Relaxed point defects in In4GeSe4 (Pa-3)

Each is one defect in a periodic cell, named by the atoms that it adds and removes. Nearby atoms may have rearranged, and its site needn't be the most stable one. Unless it was free, the lattice is the bulk crystal's, which may come from another functional.

One interstitial Ga atom (GaGe8In32Se32, charge +3), loosely relaxed in r2SCAN:
73
Lattice="12.6857 0 0 0 12.6857 0 0 0 12.6857" pbc="T T T"
In 11.868 2.561 0.489
Ga 1.304 5.51 0.506
In 7.184 9.205 0.507
In 9.008 5.961 0.637
In 9.837 12.142 0.772
Se 9.351 2.095 0.943
Se 7.273 11.753 0.932
Se 11.666 5.192 1.042
Se 9.704 8.486 0.959
Ge 1.278 1.17 1.301
Ge 5.188 7.685 1.325
Se 5.425 3.091 2.155
Se 0.974 9.37 2.171
In 2.852 2.68 2.784
Se 2.113 5.358 2.843
In 5.89 5.611 2.81
In 3.581 9.206 2.779
In 0.498 11.884 2.898
Se 4.209 11.781 3.074
Se 8.552 5.386 3.183
Se 10.55 11.713 3.276
In 9.142 2.773 3.533
In 6.854 11.953 3.516
In 9.86 9.137 3.579
In 12.137 5.572 3.672
Se 11.745 3.037 4.213
Se 7.277 9.435 4.197
Ge 7.621 1.271 5.083
Ge 11.413 7.661 5.128
Se 3.07 2.171 5.386
Se 5.39 5.39 5.361
Se 3.273 8.491 5.371
Se 0.969 11.745 5.453
In 3.543 12.203 5.602
In 2.886 5.916 5.707
In 5.6 2.814 5.856
In 0.762 9.181 5.868
In 11.845 3.462 6.834
In 7.103 9.89 6.841
In 9.134 0.483 7.113
In 9.892 6.846 7.139
Se 7.332 7.307 7.221
Se 11.707 0.921 7.313
Se 9.378 4.22 7.306
Se 9.625 10.537 7.293
Ge 1.192 5.003 7.56
Ge 5.084 11.442 7.617
Se 5.34 3.294 8.511
Se 0.946 9.55 8.532
In 2.734 3.441 9.016
In 0.456 7.03 9.091
In 3.539 9.924 9.118
In 5.825 0.769 9.175
Se 4.259 7.319 9.284
Se 2.1 0.908 9.44
Se 8.457 0.933 9.633
Se 10.565 7.261 9.681
In 6.897 7.122 9.762
In 12.143 0.745 9.873
In 9.146 3.496 9.88
In 9.904 9.872 9.87
Se 11.729 3.27 10.59
Se 7.323 9.594 10.551
Ge 7.572 5.079 11.298
Ge 11.364 11.43 11.418
Se 5.349 1.014 11.746
Se 1.18 7.416 11.698
Se 3.28 10.541 11.739
Se 2.995 4.352 11.751
In 3.855 7.065 11.821
In 2.813 0.487 11.946
In 5.626 3.537 12.246
In 0.74 10.04 12.3

One interstitial Ga atom (GaGe8In32Se32, charge +1), relaxed in r2SCAN:
73
Lattice="12.6857 0 0 0 12.6857 0 0 0 12.6857" pbc="T T T"
Ga 1.4 4.808 0.471
In 7.108 9.192 0.533
In 11.783 2.738 0.553
In 8.962 5.928 0.8
In 9.862 12.139 0.764
Se 9.291 2.093 0.948
Se 11.491 5.351 1.016
Se 9.617 8.509 0.996
Se 7.291 11.743 0.965
Ge 1.22 1.29 1.292
Ge 5.097 7.653 1.282
Se 5.334 3.089 2.115
Se 0.952 9.403 2.147
In 5.761 5.598 2.817
In 3.546 9.175 2.789
In 0.52 11.921 2.84
In 2.766 2.759 2.859
Se 2.086 5.389 3.113
Se 4.215 11.76 3.066
Se 8.393 5.399 3.312
Se 10.566 11.753 3.276
In 9.102 2.81 3.531
In 6.859 11.934 3.537
In 12.091 5.622 3.575
In 9.873 9.178 3.586
Se 11.696 3.091 4.196
Se 7.287 9.428 4.232
Ge 7.63 1.264 5.065
Ge 11.411 7.669 5.104
Se 3.082 2.132 5.419
Se 5.36 5.393 5.382
Se 3.29 8.507 5.384
Se 0.974 11.742 5.413
In 2.816 5.89 5.643
In 3.551 12.169 5.59
In 5.62 2.812 5.78
In 0.772 9.173 5.85
In 11.911 3.523 6.834
In 7.095 9.876 6.874
In 9.151 0.532 7.114
In 9.903 6.88 7.128
Se 11.726 0.965 7.309
Se 9.426 4.242 7.311
Se 7.333 7.302 7.28
Se 9.605 10.575 7.314
Ge 1.247 5.05 7.591
Ge 5.091 11.444 7.615
Se 5.458 3.262 8.402
Se 0.957 9.573 8.506
In 2.864 3.467 8.92
In 5.866 0.767 9.144
In 3.536 9.975 9.137
In 0.528 7.049 9.168
Se 4.255 7.4 9.297
Se 2.138 0.933 9.406
Se 8.499 0.986 9.638
Se 10.592 7.296 9.648
In 6.874 7.096 9.836
In 12.187 0.752 9.876
In 9.21 3.57 9.894
In 9.893 9.885 9.888
Se 11.779 3.268 10.611
Se 7.315 9.592 10.574
Se 3.41 4.332 11.412
Ge 7.642 5.082 11.381
Ge 11.409 11.409 11.414
Se 5.37 0.91 11.714
Se 3.236 10.578 11.742
In 3.723 7.009 11.809
Se 1.085 7.243 11.753
In 2.787 0.557 11.94
In 5.76 3.437 12.18
In 0.737 9.871 12.212

One interstitial Ga atom (GaGe8In32Se32, charge +2, atomic moments summing to 0.7 μB), relaxed in r2SCAN:
73
Lattice="12.6857 0 0 0 12.6857 0 0 0 12.6857" pbc="T T T"
In 11.847 2.625 0.517
Ga 1.329 5.35 0.532
In 7.15 9.174 0.526
In 8.981 5.911 0.707
In 9.846 12.127 0.771
Se 9.339 2.077 0.948
Se 11.579 5.24 1.044
Se 9.663 8.464 0.975
Se 7.282 11.726 0.953
Ge 1.263 1.207 1.296
Ge 5.139 7.653 1.31
Se 5.38 3.076 2.128
Se 0.968 9.378 2.158
In 2.817 2.702 2.818
In 5.827 5.585 2.817
In 3.568 9.178 2.798
In 0.502 11.893 2.876
Se 2.084 5.348 3.028
Se 4.209 11.757 3.073
Se 8.477 5.371 3.242
Se 10.554 11.705 3.277
In 9.123 2.766 3.535
In 6.854 11.925 3.53
In 9.865 9.127 3.58
In 12.097 5.558 3.654
Se 11.717 3.026 4.218
Se 7.281 9.411 4.213
Ge 7.623 1.247 5.08
Ge 11.41 7.644 5.123
Se 3.077 2.138 5.401
Se 5.386 5.373 5.376
Se 3.287 8.473 5.384
Se 0.969 11.72 5.436
In 2.847 5.863 5.646
In 3.542 12.178 5.597
In 5.61 2.798 5.829
In 0.776 9.151 5.855
In 11.885 3.47 6.847
In 7.096 9.87 6.854
In 9.142 0.484 7.116
In 9.891 6.843 7.137
Se 7.329 7.293 7.249
Se 11.715 0.919 7.315
Se 9.405 4.209 7.311
Se 9.614 10.533 7.304
Ge 1.235 4.998 7.577
Ge 5.083 11.429 7.615
Se 5.391 3.263 8.468
Se 0.942 9.543 8.512
In 2.794 3.447 9.018
In 0.482 7.015 9.109
In 3.527 9.926 9.113
In 5.841 0.75 9.167
Se 4.256 7.335 9.286
Se 2.116 0.904 9.433
Se 8.473 0.938 9.637
Se 10.574 7.261 9.667
In 6.889 7.095 9.796
In 12.161 0.736 9.876
In 9.164 3.511 9.889
In 9.897 9.859 9.881
Se 11.744 3.256 10.601
Se 7.318 9.575 10.568
Ge 7.585 5.059 11.333
Ge 11.376 11.413 11.416
Se 3.145 4.332 11.613
Se 5.364 0.955 11.738
Se 1.125 7.36 11.703
Se 3.267 10.533 11.734
In 3.785 7.055 11.81
In 2.811 0.493 11.946
In 5.641 3.491 12.198
In 0.738 9.977 12.263
